Relaxed structures from a DFT study of the reaction Si-H + H2 → Si-H + H2 of one molecule with one Si-H bond in hydrogenated amorphous silicon carbide (SiC:H) with 42% H (modelled as Si40C44H60)

They can include metastable forms, forms that only their symmetry keeps from distorting, and reference structures, such as a clean host or a free molecule. Many lattices were held, and may come from another functional. Learned potentials proposed many of the starting structures, and made any amorphous part.

A cell of the film with the gas or its products, at a minimum along the reaction's path (44 C, 62 H and 40 Si atoms), relaxed in r2SCAN+rVV10:
146
Lattice="11.5108 0.0147 0.3365 0.017 11.3964 0.351 0.337 0.3487 11.2962" pbc="T T T"
C 2.885 0.8 0.281
C 4.784 3.55 0.287
H 0.624 6.49 0.3
H 7.395 1.262 0.402
Si 1.107 1.473 0.445
H 4.086 4.385 0.411
H 10.193 3.828 0.475
H 6.586 8.087 0.559
H 8.875 6.207 0.65
C 11.133 0.335 1.026
C 7.999 0.507 0.954
Si 10.301 8.091 1.002
H 5.333 10.129 1.129
H 5.262 3.33 1.245
Si 9.585 1.489 1.262
H 6.876 5.38 1.482
C 9.391 6.582 1.544
Si 1.638 8.928 1.743
H 10.146 5.822 1.794
C 1.029 2.531 1.996
H 1.752 3.356 2.019
H 3.549 4.212 2.243
H 1.795 5.752 2.239
C 5.233 10.496 2.157
Si 6.704 0.153 2.317
H 4.666 6.668 2.35
Si 3.562 11.432 2.264
H 6.661 8.446 2.418
H 6.172 1.538 2.529
H 11.547 2.995 2.456
H 7.733 4.277 2.54
C 7.136 5.2 2.534
C 11.191 8.919 2.476
H 9.624 1.998 2.665
Si 2.263 7.064 2.753
H 8.243 9.001 2.812
C 2.735 9.881 2.947
Si 11.001 10.704 2.893
H 3.513 4.276 2.98
Si 8.26 6.651 2.987
H 3.775 2.248 3.092
H 6.208 5.003 3.063
C 4.133 7.181 3.166
C 7.441 8.326 3.175
Si 4.394 9.112 3.242
C 3.335 1.265 3.287
H 9.62 10.897 3.385
Si 1.487 1.488 3.553
H 11.386 4.986 3.857
C 0.618 11.194 4.044
H 3.819 0.865 4.186
C 1.2 7.764 4.232
Si 10.843 8.117 4.25
H 1.884 5.12 4.348
C 7.275 11.022 4.395
C 9.362 6.667 4.503
Si 1.782 9.721 4.521
H 8.315 11.321 4.53
H 0.613 3.443 4.645
H 4.099 4.809 4.553
H 6.66 0.254 4.722
H 8.532 3.743 4.79
Si 4.487 6.228 4.791
Si 6.897 9.219 4.763
H 6.435 4.827 4.966
Si 10.443 5.268 4.98
C 5.048 9.275 4.977
H 9.765 0.461 5.101
C 1.217 2.632 5.067
H 9.99 2.787 5.056
H 2.207 3.09 5.214
Si 1.578 6.254 5.249
C 9.471 3.702 5.357
C 6.262 5.803 5.433
H 4.779 8.318 5.452
H 4.508 0.371 5.838
C 10.563 9.193 5.81
Si 10.986 11.066 5.787
Si 7.967 6.603 5.86
C 3.165 6.659 6.138
C 7.546 8.342 6.318
C 11.468 5.955 6.447
C 2.497 9.849 6.42
Si 4.38 10.296 6.385
H 5.959 5.524 6.456
H 8.248 11.507 6.553
Si 0.576 2.154 6.787
H 3.379 5.918 6.924
Si 9.05 9.181 6.936
Si 11.372 7.821 7.03
C 11.525 0.371 7.086
Si 2.297 8.088 7.059
Si 9.161 3.801 7.188
C 8.422 5.553 7.435
C 8.458 10.93 7.457
H 5.367 7.173 7.566
H 8.121 2.842 7.665
Si 0.252 4.94 7.65
H 1.707 4.633 7.76
H 7.413 5.258 7.779
Si 6.363 8.25 7.773
H 3.781 0.42 7.942
C 5.48 9.885 7.893
Si 1.512 10.806 7.878
H 6.368 1.076 7.952
C 10.798 3.363 8.034
C 9.982 8.105 8.267
H 4.398 3.212 8.378
Si 6.868 11.069 8.45
Si 9.961 11.425 8.444
C 2.837 0.325 8.496
Si 2.161 2.08 8.579
Si 8.858 6.745 8.819
H 4.846 9.861 8.79
C 2.7 7.827 8.863
H 2.554 6.75 9.035
H 3.765 8.021 9.04
C 3.6 3.142 9.131
H 11.484 5.79 9.18
C 7.304 7.673 9.325
H 3.261 4.164 9.351
C 0.629 10.08 9.432
Si 10.393 9.459 9.474
C 9.922 0.909 9.703
Si 10.68 2.628 9.794
H 6.617 6.954 9.804
C 0.914 2.044 9.936
H 9.338 5.983 10.007
Si 1.655 8.716 10.13
C 7.229 10.685 10.228
H 5.564 1.623 10.317
H 11.444 7.004 10.523
H 4.765 10.88 10.467
Si 3.337 11.175 10.619
Si 4.371 2.423 10.714
Si 7.686 8.926 10.675
H 6.373 11.056 10.792
Si 11.588 11.72 10.794
H 5.907 4.239 10.892
C 0.47 7.575 10.945
C 9.482 9.427 11.139
Si 8.781 11.251 11.078
H 8.907 3.69 11.254
C 9.944 3.344 11.362
C 2.722 9.567 11.351
H 3.652 8.99 11.513

A cell of the film with the gas or its products, at a minimum along the reaction's path (44 C, 62 H and 40 Si atoms), relaxed in r2SCAN+rVV10:
146
Lattice="11.5108 0.0147 0.3365 0.017 11.3964 0.351 0.337 0.3487 11.2962" pbc="T T T"
C 2.828 0.823 0.263
H 7.369 1.264 0.347
H 0.631 6.506 0.256
Si 1.061 1.496 0.423
H 10.154 3.847 0.427
H 6.58 8.083 0.511
C 4.08 3.79 0.552
H 3.14 4.349 0.62
H 8.885 6.217 0.593
C 7.977 0.518 0.906
C 11.097 0.357 0.99
Si 10.301 8.104 0.95
H 5.306 10.176 1.083
Si 9.551 1.508 1.218
H 6.893 5.365 1.408
C 9.391 6.594 1.491
H 4.458 3.621 1.564
H 10.145 5.834 1.75
Si 1.639 8.953 1.684
Si 3.516 0.069 1.882
C 0.998 2.557 1.978
H 1.733 3.374 2.01
C 5.209 10.539 2.113
H 1.865 5.744 2.191
Si 6.685 0.183 2.272
H 4.664 6.722 2.257
H 11.523 3.033 2.447
H 6.643 8.461 2.363
C 11.189 8.938 2.421
H 6.166 1.574 2.484
H 7.727 4.28 2.504
C 7.132 5.204 2.468
H 9.587 2.018 2.621
Si 2.273 7.085 2.689
H 8.226 9.014 2.755
Si 8.247 6.663 2.925
C 2.72 9.905 2.905
Si 10.982 10.718 2.852
H 6.193 5.017 2.983
H 3.727 2.3 3.068
C 4.142 7.231 3.083
C 7.426 8.338 3.118
Si 4.386 9.148 3.189
C 3.309 1.304 3.257
H 9.601 10.893 3.352
Si 1.458 1.506 3.525
H 11.363 4.997 3.8
C 0.601 11.206 4.002
H 3.799 0.912 4.157
C 1.194 7.763 4.17
Si 10.836 8.127 4.193
H 4.079 4.831 4.282
H 1.848 5.11 4.282
C 7.257 11.036 4.344
C 9.343 6.678 4.446
Si 1.768 9.729 4.476
H 8.293 11.347 4.487
H 0.584 3.455 4.619
H 6.633 0.254 4.674
H 8.511 3.747 4.74
Si 4.476 6.224 4.673
Si 6.884 9.231 4.708
H 5.863 2.55 4.947
H 6.432 4.837 4.893
Si 10.421 5.277 4.924
C 5.036 9.291 4.928
C 1.192 2.648 5.037
H 9.972 2.795 5.004
H 9.749 0.466 5.063
H 2.183 3.108 5.176
Si 1.56 6.245 5.183
C 9.453 3.711 5.304
C 6.237 5.81 5.355
H 4.764 8.326 5.387
H 6.253 2.498 5.582
Si 10.973 11.075 5.747
H 4.481 0.378 5.796
Si 7.942 6.614 5.798
C 10.555 9.198 5.759
C 3.161 6.641 6.052
C 7.532 8.354 6.265
Si 4.365 10.303 6.339
H 5.929 5.527 6.376
C 11.45 5.96 6.391
C 2.485 9.849 6.375
H 8.23 11.514 6.511
Si 0.559 2.168 6.756
H 3.39 5.903 6.838
Si 9.038 9.187 6.886
C 11.513 0.382 7.045
Si 11.362 7.823 6.976
Si 2.293 8.078 6.994
Si 9.141 3.813 7.135
C 8.398 5.565 7.375
C 8.443 10.938 7.414
H 5.358 7.18 7.507
H 8.099 2.853 7.608
Si 0.231 4.953 7.6
H 1.686 4.647 7.719
H 7.389 5.273 7.723
Si 6.349 8.259 7.721
Si 1.502 10.818 7.836
H 3.762 0.454 7.899
H 6.351 1.084 7.934
C 5.463 9.894 7.851
C 10.774 3.377 7.992
C 9.973 8.113 8.216
H 4.448 3.079 8.395
Si 6.854 11.075 8.413
Si 9.949 11.433 8.401
C 2.819 0.352 8.452
Si 2.149 2.108 8.555
H 4.827 9.865 8.747
Si 8.843 6.753 8.762
C 2.694 7.825 8.802
H 2.535 6.753 8.989
H 3.762 8.006 8.978
C 3.618 3.145 9.112
H 11.46 5.811 9.123
H 3.345 4.204 9.204
C 7.293 7.684 9.272
Si 10.387 9.467 9.428
C 0.623 10.092 9.391
C 9.907 0.919 9.659
H 6.607 6.964 9.75
Si 10.655 2.644 9.752
C 0.891 2.071 9.904
H 9.321 5.986 9.946
Si 1.667 8.735 10.079
C 7.218 10.689 10.188
Si 11.555 0.342 10.403
H 4.774 11.033 10.428
H 11.465 7.024 10.471
Si 7.678 8.93 10.628
Si 3.328 11.23 10.578
H 5.607 1.996 10.672
Si 4.236 2.575 10.829
H 6.365 11.064 10.755
C 0.482 7.594 10.9
Si 8.77 11.258 11.036
C 9.474 9.434 11.091
H 8.872 3.7 11.202
C 9.91 3.359 11.316
H 5.141 4.781 11.328
C 2.744 9.596 11.291
H 3.676 9.022 11.459

A cell of the film after the gas was taken out (44 C, 60 H and 40 Si atoms), relaxed in r2SCAN+rVV10:
144
Lattice="11.5108 0.0147 0.3365 0.017 11.3964 0.351 0.337 0.3487 11.2962" pbc="T T T"
C 2.863 0.797 0.297
H 0.663 6.482 0.292
H 7.403 1.241 0.383
Si 1.096 1.471 0.457
H 10.19 3.822 0.462
H 6.614 8.061 0.547
C 4.187 3.728 0.609
H 8.913 6.196 0.63
H 3.253 4.272 0.79
C 8.011 0.494 0.942
C 11.131 0.332 1.025
Si 10.334 8.081 0.985
H 5.341 10.155 1.119
Si 9.586 1.483 1.254
H 6.898 5.372 1.452
C 9.422 6.573 1.526
H 4.665 3.524 1.572
Si 1.672 8.928 1.72
H 10.174 5.811 1.785
C 1.029 2.533 2.011
H 1.764 3.35 2.045
C 5.243 10.517 2.15
H 1.902 5.72 2.226
Si 6.718 0.163 2.308
H 4.699 6.698 2.293
Si 3.566 11.442 2.268
H 6.691 8.457 2.396
H 6.201 1.555 2.519
H 11.554 3.008 2.479
H 7.764 4.274 2.51
C 7.161 5.193 2.504
C 11.222 8.914 2.457
H 9.622 1.993 2.656
Si 2.308 7.062 2.726
H 8.275 8.998 2.803
C 2.754 9.881 2.94
Si 11.015 10.693 2.888
H 6.235 4.989 3.036
Si 8.281 6.646 2.962
H 3.757 2.278 3.097
C 4.177 7.207 3.12
C 7.467 8.326 3.156
Si 4.42 9.125 3.225
C 3.341 1.282 3.29
H 9.634 10.869 3.388
Si 1.491 1.482 3.559
H 11.395 4.974 3.835
C 0.634 11.182 4.038
H 3.833 0.895 4.19
C 1.228 7.74 4.206
Si 10.87 8.103 4.229
H 4.106 4.807 4.313
H 1.881 5.086 4.318
C 7.289 11.021 4.384
C 9.376 6.654 4.482
Si 1.802 9.707 4.511
H 8.326 11.328 4.524
H 6.668 0.246 4.714
H 0.617 3.432 4.654
Si 4.508 6.197 4.708
Si 6.918 9.213 4.747
H 8.546 3.721 4.774
H 10.007 2.771 5.04
H 6.455 4.789 4.957
Si 10.454 5.253 4.96
C 5.07 9.268 4.964
H 9.783 0.443 5.099
C 1.225 2.624 5.072
H 2.216 3.084 5.21
Si 1.593 6.222 5.219
C 9.486 3.686 5.34
C 6.266 5.775 5.399
H 4.799 8.303 5.422
H 4.523 0.357 5.829
Si 7.974 6.585 5.834
C 10.588 9.174 5.795
Si 11.006 11.051 5.782
C 3.195 6.617 6.087
C 7.563 8.327 6.3
H 5.956 5.523 6.427
C 11.483 5.937 6.426
C 2.519 9.827 6.41
Si 4.4 10.281 6.375
H 8.265 11.487 6.547
Si 0.593 2.145 6.791
H 3.422 5.88 6.874
Si 9.071 9.16 6.921
Si 11.396 7.799 7.011
Si 2.327 8.055 7.029
C 11.547 0.359 7.08
Si 9.174 3.787 7.171
C 8.432 5.54 7.412
C 8.477 10.91 7.45
H 5.388 7.157 7.548
H 8.134 2.828 7.646
Si 0.266 4.928 7.634
H 1.721 4.621 7.746
H 7.424 5.246 7.761
Si 6.382 8.236 7.758
H 3.798 0.43 7.935
C 5.497 9.871 7.887
Si 1.536 10.796 7.872
H 6.388 1.061 7.963
C 10.808 3.353 8.027
C 10.007 8.088 8.252
H 4.461 3.132 8.445
Si 6.889 11.052 8.447
Si 9.983 11.408 8.437
C 2.854 0.33 8.488
Si 2.182 2.085 8.591
Si 8.877 6.728 8.799
C 2.728 7.802 8.837
H 4.861 9.844 8.783
H 2.569 6.729 9.023
H 3.795 7.984 9.014
C 3.63 3.141 9.164
H 11.501 5.786 9.159
H 3.316 4.186 9.29
C 7.327 7.66 9.309
C 0.656 10.068 9.426
Si 10.421 9.442 9.463
C 9.94 0.895 9.694
Si 10.688 2.619 9.787
H 6.641 6.939 9.787
C 0.923 2.044 9.939
H 9.355 5.961 9.983
Si 1.699 8.71 10.114
C 7.251 10.666 10.224
H 11.495 6.998 10.508
H 4.806 10.998 10.464
Si 3.361 11.203 10.614
H 5.633 1.941 10.655
Si 7.712 8.907 10.664
H 6.397 11.04 10.79
Si 11.605 11.713 10.789
Si 4.278 2.542 10.859
C 0.514 7.57 10.935
C 9.508 9.411 11.126
Si 8.802 11.234 11.071
H 8.907 3.676 11.238
H 5.187 4.749 11.344
C 2.775 9.57 11.327
C 9.945 3.334 11.351
H 3.707 8.997 11.495
